Relaxed structures from a DFT study of In on Mo's site at the 1/2⟨111⟩ screw dislocation in Mo (Im-3m)

They can include metastable forms and reference structures, such as a clean host or a free molecule. Learned potentials proposed many of the starting structures, and made any amorphous part.

The defect in the dipole's cell (InMo692), relaxed in PBEsol with the first 510 atoms held:
693
Lattice="26.8772 -24.396 1.3538 26.8772 24.396 -1.3538 0 0 8.1315" pbc="T T T"
Mo 27.551 21.079 -1.038
Mo 37.763 12.198 -0.619
Mo 18.612 9.994 -0.378
Mo 33.944 9.976 -0.445
Mo 33.944 14.419 -0.445
Mo 18.619 5.584 -0.28
Mo 22.465 7.778 -0.258
Mo 30.125 7.75 -0.296
Mo 26.304 9.98 -0.275
Mo 22.466 12.197 -0.3
Mo 30.128 12.197 -0.337
Mo 26.304 14.414 -0.275
Mo 22.464 16.616 -0.258
Mo 30.125 16.645 -0.294
Mo 30.104 3.303 -0.164
Mo 26.291 5.543 -0.197
Mo 26.291 18.851 -0.195
Mo 30.104 21.093 -0.162
Mo 18.591 1.157 -0.052
Mo 9.552 3.385 -0.087
Mo 22.445 3.35 -0.132
Mo 26.25 1.105 -0.048
Mo 26.25 23.29 -0.046
Mo 9.573 7.785 0.066
Mo 18.54 -3.298 0.217
Mo 14.756 -1.093 0.219
Mo 40.31 7.77 0.152
Mo 13.46 5.582 0.335
Mo 13.452 9.99 0.295
Mo 36.489 9.981 0.348
Mo 36.489 14.414 0.348
Mo 4.481 -1.073 0.375
Mo 50.574 -1.123 0.409
Mo 14.707 -5.544 0.492
Mo 8.275 1.167 0.533
Mo 17.328 7.789 0.514
Mo 32.672 7.75 0.537
Mo 32.672 12.197 0.495
Mo 32.671 16.646 0.538
Mo 4.43 3.369 0.609
Mo 21.183 9.991 0.593
Mo 28.854 9.975 0.601
Mo 25.027 12.197 0.622
Mo 21.183 14.403 0.593
Mo 28.854 14.42 0.602
Mo 10.887 -7.77 0.749
Mo 13.476 1.164 0.683
Mo 17.332 3.379 0.684
Mo 28.844 5.531 0.683
Mo 46.68 5.524 0.719
Mo 21.181 5.573 0.682
Mo 25.023 7.767 0.661
Mo 25.022 16.627 0.661
Mo 28.843 18.864 0.685
Mo 10.882 -3.336 0.824
Mo 28.804 1.088 0.845
Mo 24.998 3.333 0.777
Mo 8.274 5.585 0.841
Mo 24.997 21.062 0.779
Mo 24.946 -1.106 0.948
Mo 21.143 1.14 0.86
Mo 42.856 7.758 0.922
Mo 7.066 -5.528 0.996
Mo 17.288 -1.068 1.019
Mo 24.905 -18.852 1.096
Mo 24.905 -5.544 1.097
Mo 21.092 -3.304 1.065
Mo 12.16 3.405 1.129
Mo 12.16 7.783 1.13
Mo 39.037 9.986 1.128
Mo 32.578 -18.811 1.182
Mo 21.071 -16.646 1.194
Mo 28.732 -16.617 1.158
Mo 24.893 -14.415 1.175
Mo 21.069 -12.198 1.237
Mo 28.731 -12.198 1.2
Mo 24.893 -9.98 1.175
Mo 21.071 -7.75 1.196
Mo 28.732 -7.779 1.159
Mo 7.031 -1.067 1.238
Mo 17.253 -14.42 1.345
Mo 32.585 -14.402 1.279
Mo 17.252 -9.977 1.346
Mo 17.254 -5.528 1.26
Mo 35.217 7.758 1.334
Mo 16.033 9.992 1.327
Mo 35.216 12.198 1.302
Mo 35.217 16.638 1.335
Mo 13.438 -3.337 1.432
Mo 3.176 1.141 1.397
Mo 49.269 1.088 1.41
Mo 16.046 5.584 1.418
Mo 31.4 9.973 1.448
Mo 31.4 14.422 1.449
Mo 13.434 -12.198 1.52
Mo 13.433 -7.771 1.506
Mo 31.394 5.524 1.536
Mo 19.9 7.787 1.502
Mo 23.747 9.985 1.53
Mo 19.897 12.197 1.456
Mo 27.58 12.197 1.513
Mo 23.747 14.409 1.53
Mo 31.394 18.871 1.538
Mo 10.846 1.166 1.581
Mo 6.988 3.379 1.576
Mo 19.891 3.368 1.649
Mo 23.737 5.558 1.61
Mo 27.576 7.757 1.552
Mo 27.576 16.637 1.553
Mo 23.736 18.836 1.611
Mo 16.045 1.166 1.726
Mo 27.551 3.316 1.671
Mo 27.551 21.079 1.672
Mo 27.5 -23.273 1.845
Mo 9.613 -5.544 1.763
Mo 27.5 -1.123 1.845
Mo 23.697 1.122 1.766
Mo 23.645 -21.079 1.938
Mo 23.645 -3.317 1.94
Mo 19.838 -1.074 1.882
Mo 10.861 5.582 1.923
Mo 41.585 9.981 1.909
Mo 27.46 -18.837 2
Mo 27.46 -5.559 2.001
Mo 5.78 -3.297 2.04
Mo 9.564 -1.092 2.039
Mo 23.621 -16.638 2.058
Mo 31.297 -16.608 2.109
Mo 27.449 -14.409 2.081
Mo 23.616 -12.198 2.098
Mo 27.449 -9.986 2.081
Mo 23.62 -7.758 2.059
Mo 19.802 -5.525 2.075
Mo 15.989 -3.308 2.129
Mo 37.763 7.77 2.105
Mo 37.763 12.198 2.091
Mo 19.796 -14.423 2.162
Mo 31.3 -12.198 2.155
Mo 19.796 -9.974 2.163
Mo 1.927 -1.089 2.201
Mo 14.747 7.785 2.193
Mo 35.164 -14.403 2.285
Mo 15.981 -12.198 2.309
Mo 15.98 -7.759 2.277
Mo 51.823 1.105 2.303
Mo 5.729 1.157 2.31
Mo 14.768 3.384 2.347
Mo 18.612 9.994 2.332
Mo 33.944 9.976 2.265
Mo 33.944 14.419 2.266
Mo 47.969 3.303 2.419
Mo 18.619 5.584 2.431
Mo 30.125 7.75 2.415
Mo 26.304 9.98 2.436
Mo 22.466 12.197 2.411
Mo 30.128 12.197 2.373
Mo 26.304 14.414 2.436
Mo 30.125 16.645 2.417
Mo 12.16 -9.986 2.483
Mo 12.16 -5.555 2.483
Mo 12.159 -1.109 2.486
Mo 30.104 3.303 2.546
Mo 26.291 5.543 2.514
Mo 22.465 7.778 2.452
Mo 22.464 16.616 2.452
Mo 26.291 18.851 2.515
Mo 30.104 21.093 2.549
Mo 9.552 3.385 2.624
Mo 22.445 3.35 2.579
Mo 26.25 1.105 2.663
Mo 18.591 1.157 2.659
Mo 26.25 23.29 2.665
Mo 26.199 -21.062 2.832
Mo 8.331 -3.307 2.838
Mo 26.198 -3.333 2.834
Mo 22.392 -1.089 2.766
Mo 9.573 7.785 2.777
Mo 22.353 -18.865 2.926
Mo 30.016 -18.822 2.929
Mo 26.174 -16.628 2.949
Mo 26.174 -7.768 2.95
Mo 22.352 -5.531 2.928
Mo 18.54 -3.298 2.928
Mo 14.756 -1.093 2.93
Mo 40.31 7.77 2.862
Mo 22.342 -14.42 3.009
Mo 30.013 -14.404 3.018
Mo 26.17 -12.198 2.989
Mo 22.342 -9.975 3.01
Mo 30.013 -9.992 3.018
Mo 13.46 5.582 3.046
Mo 13.452 9.99 3.005
Mo 18.525 -16.647 3.072
Mo 33.869 -16.606 3.099
Mo 18.525 -12.198 3.116
Mo 18.525 -7.75 3.074
Mo 4.481 -1.073 3.086
Mo 50.574 -1.123 3.12
Mo 36.489 9.981 3.058
Mo 36.489 14.414 3.059
Mo 14.707 -5.544 3.203
Mo 8.275 1.167 3.243
Mo 17.328 7.789 3.224
Mo 32.672 7.75 3.247
Mo 32.672 12.197 3.205
Mo 32.671 16.646 3.249
Mo 37.745 -14.406 3.317
Mo 14.708 -9.982 3.263
Mo 4.43 3.369 3.32
Mo 21.183 9.991 3.303
Mo 28.854 9.975 3.312
Mo 25.027 12.197 3.332
Mo 21.183 14.403 3.303
Mo 28.854 14.42 3.313
Mo 13.476 1.164 3.394
Mo 17.332 3.379 3.394
Mo 28.844 5.531 3.393
Mo 46.68 5.524 3.429
Mo 21.181 5.573 3.393
Mo 25.023 7.767 3.371
Mo 25.022 16.627 3.372
Mo 28.844 18.864 3.396
Mo 10.887 -7.77 3.459
Mo 10.882 -3.336 3.535
Mo 24.998 3.333 3.488
Mo 24.997 21.062 3.489
Mo 21.143 1.14 3.571
Mo 28.804 1.088 3.556
Mo 8.274 5.585 3.552
Mo 42.856 7.758 3.633
Mo 28.753 -21.045 3.743
Mo 7.066 -5.528 3.707
Mo 17.288 -1.068 3.73
Mo 24.946 -1.106 3.658
Mo 24.905 -18.852 3.806
Mo 24.905 -5.544 3.808
Mo 21.092 -3.304 3.775
Mo 12.16 3.405 3.839
Mo 12.16 7.783 3.84
Mo 39.037 9.986 3.839
Mo 32.578 -18.811 3.893
Mo 21.071 -16.646 3.905
Mo 28.732 -16.617 3.869
Mo 24.893 -14.415 3.885
Mo 21.069 -12.198 3.948
Mo 28.731 -12.198 3.911
Mo 24.893 -9.98 3.886
Mo 21.071 -7.75 3.906
Mo 28.732 -7.779 3.869
Mo 7.031 -1.067 3.949
Mo 32.585 -14.402 3.989
Mo 17.254 -5.528 3.97
Mo 35.217 7.758 4.045
Mo 16.033 9.992 4.037
Mo 35.216 12.198 4.013
Mo 35.217 16.638 4.045
Mo 17.253 -14.42 4.055
Mo 17.253 -9.977 4.056
Mo 13.438 -3.337 4.143
Mo 3.176 1.141 4.108
Mo 49.269 1.088 4.12
Mo 16.046 5.584 4.129
Mo 13.434 -12.198 4.23
Mo 13.433 -7.771 4.217
Mo 31.394 5.524 4.246
Mo 19.9 7.787 4.213
Mo 23.747 9.985 4.24
Mo 31.4 9.973 4.158
Mo 19.897 12.197 4.166
Mo 27.58 12.197 4.223
Mo 23.747 14.409 4.24
Mo 31.4 14.422 4.159
Mo 31.394 18.871 4.248
Mo 10.846 1.166 4.292
Mo 6.988 3.379 4.286
Mo 23.737 5.558 4.321
Mo 27.576 7.757 4.262
Mo 27.576 16.637 4.264
Mo 23.736 18.836 4.321
Mo 16.045 1.166 4.437
Mo 27.551 3.316 4.381
Mo 19.891 3.368 4.359
Mo 27.551 21.079 4.383
Mo 9.613 -5.544 4.473
Mo 23.697 1.122 4.476
Mo 27.5 -23.273 4.556
Mo 23.645 -21.079 4.649
Mo 19.838 -1.074 4.593
Mo 27.5 -1.123 4.556
Mo 10.861 5.582 4.634
Mo 41.585 9.981 4.619
Mo 27.46 -18.837 4.71
Mo 27.46 -5.559 4.711
Mo 23.645 -3.317 4.651
Mo 9.564 -1.092 4.749
Mo 23.621 -16.638 4.768
Mo 31.297 -16.608 4.82
Mo 27.449 -14.409 4.792
Mo 23.616 -12.198 4.809
Mo 27.449 -9.986 4.792
Mo 23.62 -7.758 4.77
Mo 19.802 -5.525 4.785
Mo 5.78 -3.298 4.751
Mo 15.989 -3.308 4.839
Mo 37.763 7.77 4.815
Mo 37.763 12.198 4.802
Mo 19.796 -14.423 4.873
Mo 31.3 -12.198 4.865
Mo 19.796 -9.974 4.874
Mo 1.927 -1.089 4.911
Mo 14.747 7.785 4.903
Mo 35.164 -14.403 4.996
Mo 15.981 -12.198 5.019
Mo 15.98 -7.759 4.987
Mo 51.823 1.105 5.013
Mo 5.729 1.157 5.021
Mo 18.612 9.994 5.043
Mo 33.944 9.976 4.976
Mo 33.944 14.419 4.976
Mo 47.969 3.303 5.129
Mo 14.768 3.384 5.058
Mo 18.619 5.584 5.141
Mo 30.125 7.75 5.125
Mo 26.304 9.98 5.146
Mo 22.466 12.197 5.121
Mo 30.128 12.197 5.084
Mo 26.304 14.414 5.146
Mo 30.125 16.645 5.127
Mo 12.16 -9.986 5.193
Mo 12.16 -5.555 5.193
Mo 12.159 -1.109 5.196
Mo 26.291 5.543 5.224
Mo 22.465 7.778 5.163
Mo 22.464 16.616 5.163
Mo 26.291 18.851 5.226
Mo 30.104 3.303 5.257
Mo 9.552 3.385 5.334
Mo 22.445 3.35 5.289
Mo 30.104 21.093 5.259
Mo 26.25 1.105 5.373
Mo 18.591 1.157 5.369
Mo 26.25 23.29 5.375
Mo 26.199 -21.062 5.543
Mo 8.331 -3.307 5.549
Mo 26.198 -3.333 5.544
Mo 22.392 -1.089 5.476
Mo 9.573 7.785 5.487
Mo 22.353 -18.865 5.636
Mo 30.016 -18.822 5.64
Mo 22.352 -5.531 5.639
Mo 18.54 -3.298 5.638
Mo 14.756 -1.093 5.64
Mo 40.31 7.77 5.573
Mo 26.174 -16.628 5.66
Mo 22.342 -14.42 5.719
Mo 30.013 -14.404 5.729
Mo 26.17 -12.198 5.7
Mo 22.342 -9.975 5.72
Mo 30.013 -9.992 5.729
Mo 26.174 -7.768 5.661
Mo 13.452 9.99 5.716
Mo 18.525 -16.647 5.783
Mo 33.869 -16.606 5.809
Mo 18.525 -12.198 5.827
Mo 18.525 -7.75 5.785
Mo 4.481 -1.073 5.796
Mo 50.574 -1.123 5.83
Mo 13.46 5.582 5.756
Mo 36.489 9.981 5.769
Mo 36.489 14.414 5.769
Mo 14.707 -5.544 5.913
Mo 17.328 7.789 5.935
Mo 32.672 12.197 5.916
Mo 37.745 -14.406 6.027
Mo 14.708 -9.982 5.973
Mo 8.275 1.167 5.954
Mo 4.43 3.369 6.03
Mo 32.672 7.75 5.958
Mo 21.183 9.991 6.014
Mo 28.854 9.975 6.022
Mo 25.027 12.197 6.043
Mo 21.183 14.403 6.014
Mo 28.854 14.42 6.024
Mo 32.671 16.646 5.96
Mo 13.476 1.164 6.105
Mo 17.332 3.379 6.105
Mo 28.844 5.531 6.104
Mo 46.68 5.524 6.14
Mo 21.181 5.573 6.103
Mo 25.023 7.767 6.082
Mo 25.022 16.627 6.083
Mo 28.844 18.864 6.107
Mo 10.887 -7.77 6.17
Mo 10.882 -3.336 6.245
Mo 24.998 3.333 6.198
Mo 24.997 21.062 6.2
Mo 21.143 1.14 6.281
Mo 28.804 1.088 6.266
Mo 8.274 5.585 6.262
Mo 42.856 7.758 6.343
Mo 7.066 -5.528 6.417
Mo 17.288 -1.068 6.44
Mo 24.946 -1.106 6.369
Mo 28.753 -21.045 6.454
Mo 24.905 -18.852 6.517
Mo 24.905 -5.544 6.518
Mo 21.092 -3.304 6.486
Mo 39.037 9.986 6.549
Mo 32.578 -18.811 6.603
Mo 21.071 -16.646 6.615
Mo 28.732 -16.617 6.579
Mo 24.893 -14.415 6.596
Mo 28.731 -12.198 6.621
Mo 24.893 -9.98 6.596
Mo 21.071 -7.75 6.617
Mo 28.732 -7.779 6.58
Mo 12.16 3.405 6.55
Mo 12.16 7.783 6.551
Mo 32.585 -14.402 6.7
Mo 21.069 -12.198 6.658
Mo 17.254 -5.528 6.681
Mo 7.031 -1.067 6.659
Mo 16.033 9.992 6.748
Mo 35.216 12.198 6.724
Mo 17.253 -14.42 6.766
Mo 17.253 -9.977 6.767
Mo 3.176 1.141 6.819
Mo 49.269 1.088 6.83
Mo 16.046 5.584 6.839
Mo 35.217 7.758 6.756
Mo 35.217 16.638 6.756
Mo 13.434 -12.198 6.941
Mo 13.433 -7.771 6.927
Mo 13.438 -3.337 6.854
Mo 19.9 7.787 6.924
Mo 31.4 9.973 6.869
Mo 19.897 12.197 6.877
Mo 27.58 12.197 6.934
Mo 31.4 14.422 6.87
Mo 10.846 1.166 7.003
Mo 6.988 3.379 6.997
Mo 31.394 5.524 6.957
Mo 23.737 5.558 7.032
Mo 27.576 7.757 6.973
Mo 23.747 9.985 6.951
Mo 23.747 14.409 6.951
Mo 27.576 16.637 6.974
Mo 23.736 18.836 7.032
Mo 31.394 18.871 6.959
Mo 16.045 1.166 7.148
Mo 27.551 3.316 7.092
Mo 19.891 3.368 7.07
Mo 9.613 -5.544 7.184
Mo 23.697 1.122 7.187
Mo 27.5 -23.273 7.266
Mo 19.838 -1.074 7.304
Mo 27.5 -1.123 7.266
Mo 10.861 5.582 7.345
Mo 41.585 9.981 7.329
Mo 23.645 -21.079 7.359
Mo 27.46 -18.837 7.421
Mo 27.46 -5.559 7.421
Mo 23.645 -3.317 7.361
Mo 23.621 -16.638 7.479
Mo 31.297 -16.608 7.53
Mo 27.449 -14.409 7.502
Mo 23.616 -12.198 7.519
Mo 27.449 -9.986 7.502
Mo 23.62 -7.758 7.48
Mo 19.802 -5.525 7.496
Mo 5.78 -3.297 7.462
Mo 15.989 -3.308 7.55
Mo 9.564 -1.092 7.46
Mo 37.763 7.77 7.526
Mo 19.796 -14.423 7.583
Mo 31.3 -12.198 7.575
Mo 19.796 -9.974 7.584
Mo 1.927 -1.089 7.622
Mo 14.747 7.785 7.614
Mo 35.164 -14.403 7.705
Mo 15.981 -12.198 7.729
Mo 15.98 -7.759 7.698
Mo 51.823 1.105 7.724
Mo 5.729 1.157 7.732
Mo 47.969 3.303 7.84
Mo 14.768 3.384 7.769
Mo 12.16 -9.986 7.904
Mo 12.16 -5.555 7.904
Mo 12.159 -1.109 7.907
Mo 22.392 -1.089 8.187
Mo 26.199 -21.062 8.253
Mo 22.353 -18.865 8.346
Mo 22.352 -5.531 8.349
Mo 8.33 -3.307 8.26
Mo 26.198 -3.333 8.254
Mo 30.016 -18.822 8.35
Mo 26.174 -16.628 8.37
Mo 22.342 -14.42 8.429
Mo 30.013 -14.404 8.439
Mo 26.17 -12.198 8.41
Mo 22.342 -9.975 8.43
Mo 30.013 -9.992 8.439
Mo 26.174 -7.768 8.371
Mo 18.525 -16.647 8.493
Mo 33.869 -16.606 8.519
Mo 18.525 -12.198 8.537
Mo 18.525 -7.75 8.495
Mo 37.745 -14.406 8.737
Mo 14.708 -9.982 8.684
Mo 28.753 -21.045 9.164
Mo 14.743 12.194 -0.548
Mo 18.614 14.4 -0.376
Mo 44.133 5.53 -0.094
Mo 37.689 -1.075 0.126
Mo 40.315 3.346 0.077
Mo 33.867 -3.382 0.206
Mo 46.763 -3.369 0.301
Mo 42.925 -1.155 0.392
Mo 36.489 5.547 0.406
Mo 46.716 1.073 0.531
Mo 17.323 12.196 0.469
Mo 37.742 -9.999 0.605
Mo 37.719 -5.678 0.592
Mo 36.433 1.114 0.672
Mo 32.653 3.3 0.679
Mo 21.181 18.822 0.686
Mo 41.633 -7.801 0.845
Mo 42.87 3.312 0.776
Mo 32.608 -1.158 0.94
Mo 41.681 -3.37 1.047
Mo 28.754 -3.35 1.029
Mo 45.495 -5.585 1.08
Mo 39.041 1.132 1.13
Mo 39.037 5.559 1.129
Mo 32.578 -5.585 1.172
Mo 36.479 -3.381 1.211
Mo 49.322 -3.35 1.225
Mo 32.581 -9.996 1.275
Mo 45.466 -1.158 1.312
Mo 16.038 14.397 1.33
Mo 36.453 -12.203 1.449
Mo 36.439 -7.806 1.417
Mo 35.201 3.316 1.48
Mo 19.9 16.609 1.506
Mo 41.635 1.107 1.581
Mo 45.419 3.298 1.574
Mo 40.332 -9.999 1.651
Mo 40.345 -5.587 1.693
Mo 31.359 1.073 1.723
Mo 44.206 -7.793 1.873
Mo 35.153 -1.168 1.864
Mo 41.585 5.547 1.85
Mo 31.308 -3.369 1.954
Mo 31.296 -7.788 2.106
Mo 44.209 -3.381 2.053
Mo 40.377 -1.124 2.132
Mo 35.145 -5.586 2.18
Mo 48.02 -1.142 2.218
Mo 37.756 3.344 2.177
Mo 14.743 12.192 2.161
Mo 35.156 -10.001 2.284
Mo 33.942 5.528 2.349
Mo 18.617 14.399 2.333
Mo 44.168 1.071 2.383
Mo 39.036 -12.201 2.483
Mo 39.045 -7.799 2.488
Mo 39.074 -3.409 2.561
Mo 33.909 1.069 2.579
Mo 44.132 5.529 2.617
Mo 30.054 -1.14 2.744
Mo 42.933 -5.593 2.792
Mo 40.319 3.344 2.791
Mo 30.015 -5.574 2.923
Mo 33.878 -3.379 2.9
Mo 37.726 -1.145 2.853
Mo 46.767 -3.369 3.013
Mo 33.874 -12.199 3.141
Mo 33.865 -7.793 3.088
Mo 42.925 -1.158 3.109
Mo 36.49 5.547 3.116
Mo 46.715 1.073 3.241
Mo 17.323 12.197 3.18
Mo 37.741 -9.996 3.313
Mo 37.733 -5.598 3.271
Mo 36.443 1.091 3.381
Mo 32.653 3.299 3.391
Mo 21.181 18.821 3.398
Mo 41.624 -7.785 3.548
Mo 42.869 3.312 3.487
Mo 41.664 -3.381 3.741
Mo 28.753 -3.35 3.74
Mo 32.606 -1.159 3.651
Mo 45.495 -5.583 3.79
Mo 39.037 1.125 3.836
Mo 39.037 5.558 3.838
Mo 32.578 -5.582 3.884
Mo 36.411 -3.381 3.932
Mo 49.32 -3.351 3.935
Mo 32.58 -9.996 3.988
Mo 45.468 -1.16 4.022
Mo 16.04 14.394 4.037
Mo 36.45 -7.784 4.127
Mo 36.454 -12.203 4.161
Mo 35.205 3.312 4.188
Mo 19.9 16.607 4.215
Mo 41.631 1.09 4.291
Mo 45.42 3.298 4.284
Mo 40.333 -9.996 4.362
Mo 40.341 -5.598 4.405
Mo 31.359 1.073 4.433
Mo 44.208 -7.794 4.586
Mo 35.149 -1.157 4.564
Mo 41.584 5.547 4.561
Mo 31.306 -3.369 4.661
Mo 31.296 -7.786 4.815
Mo 44.195 -3.379 4.774
Mo 40.347 -1.146 4.816
Mo 35.14 -5.592 4.882
Mo 48.02 -1.14 4.93
Mo 37.756 3.345 4.884
Mo 14.743 12.193 4.873
Mo 35.159 -9.999 4.991
Mo 18.615 14.399 5.046
Mo 39.001 -3.409 5.118
Mo 44.165 1.069 5.095
Mo 33.942 5.529 5.059
Mo 39.037 -12.201 5.192
Mo 39.029 -7.799 5.186
Mo 33.906 1.072 5.291
Mo 44.131 5.528 5.327
Mo 42.928 -5.586 5.494
Mo 30.054 -1.141 5.457
Mo 37.697 -1.123 5.536
Mo 40.318 3.343 5.498
Mo 30.015 -5.573 5.635
Mo 33.864 -3.38 5.62
Mo 46.765 -3.369 5.721
Mo 33.867 -7.792 5.801
Mo 42.922 -1.168 5.808
Mo 36.489 5.548 5.826
Mo 33.874 -12.199 5.852
Mo 17.324 12.193 5.891
Mo 37.742 -9.999 6.024
Mo 37.729 -5.586 5.982
Mo 46.714 1.072 5.951
Mo 36.439 1.109 6.091
Mo 32.654 3.299 6.101
Mo 21.181 18.822 6.107
Mo 42.872 3.315 6.195
Mo 41.635 -7.807 6.258
Mo 32.608 -1.158 6.361
Mo 45.495 -5.586 6.502
Mo 41.594 -3.381 6.463
Mo 28.751 -3.35 6.45
Mo 39.032 1.133 6.542
Mo 39.036 5.559 6.548
Mo 32.578 -5.584 6.594
Mo 36.393 -3.37 6.625
Mo 49.319 -3.35 6.646
Mo 32.583 -9.995 6.697
Mo 45.466 -1.159 6.733
Mo 36.441 -7.8 6.83
Mo 16.037 14.4 6.75
Mo 36.454 -12.201 6.869
Mo 35.203 3.313 6.899
Mo 19.901 16.607 6.926
Mo 41.64 1.111 7
Mo 45.421 3.3 6.995
Mo 40.332 -9.999 7.07
Mo 40.355 -5.677 7.084
Mo 31.358 1.073 7.144
Mo 44.207 -7.792 7.293
Mo 35.149 -1.153 7.281
Mo 41.585 5.547 7.271
Mo 31.31 -3.369 7.373
Mo 31.295 -7.788 7.526
Mo 44.207 -3.382 7.467
Mo 40.381 -1.077 7.542
Mo 35.144 -5.59 7.599
Mo 48.019 -1.141 7.64
Mo 37.759 3.347 7.597
Mo 35.16 -9.996 7.702
Mo 44.167 1.069 7.802
Mo 33.941 5.53 7.77
Mo 39.037 -12.203 7.903
Mo 39.037 -7.823 7.903
In 39.036 -3.429 7.905
Mo 33.907 1.07 8.002
Mo 42.929 -5.59 8.207
Mo 30.055 -1.141 8.166
Mo 30.016 -5.573 8.345
Mo 33.867 -7.792 8.513
Mo 33.873 -12.202 8.562
